Relaxed crystal structures

Y4ZnTe3 (R-3m), relaxed in r2SCAN+rVV10:
{"group": "R-3m", "cell": {"a": 4.21, "c": 43.762}, "sites": [["Zn", "3a", 0, 0, 0], ["Y", "6c", 0, 0, 0.1236], ["Y", "6c", 0, 0, 0.3713], ["Te", "6c", 0, 0, 0.2515], ["Te", "3b", 0, 0, 0.5]]}
